Relaxed crystal structures

NaInSb (C2/m), relaxed in r2SCAN:
{"group": "C2/m", "cell": {"a": 10.718, "b": 4.534, "c": 8.002, "beta": 100.04}, "sites": [["Na", "4i", 0.1267, 0, 0.3385], ["In", "4i", 0.3815, 0, 0.0544], ["Sb", "4i", 0.1762, 0, 0.7467]]}

NaInSb (P-3m1), relaxed in r2SCAN:
{"group": "P-3m1", "cell": {"a": 4.695, "c": 9.916}, "sites": [["In", "2c", 0, 0, 0.1412], ["Sb", "2d", "1/3", "2/3", 0.2584], ["Na", "2d", "1/3", "2/3", 0.5974]]}

Na6In5SnSb6 (P31m), relaxed in r2SCAN:
{"group": "P31m", "cell": {"a": 8.176, "c": 9.974}, "sites": [["Sn", "1a", 0, 0, 0.1443], ["In", "2b", "1/3", "2/3", 0.1392], ["In", "1a", 0, 0, 0.8537], ["In", "2b", "1/3", "2/3", 0.8575], ["Sb", "3c", 0.3375, 0, 0.2592], ["Sb", "3c", 0.6656, 0, 0.7416], ["Na", "3c", 0.3341, 0, 0.5983], ["Na", "3c", 0.6702, 0, 0.4049]]}
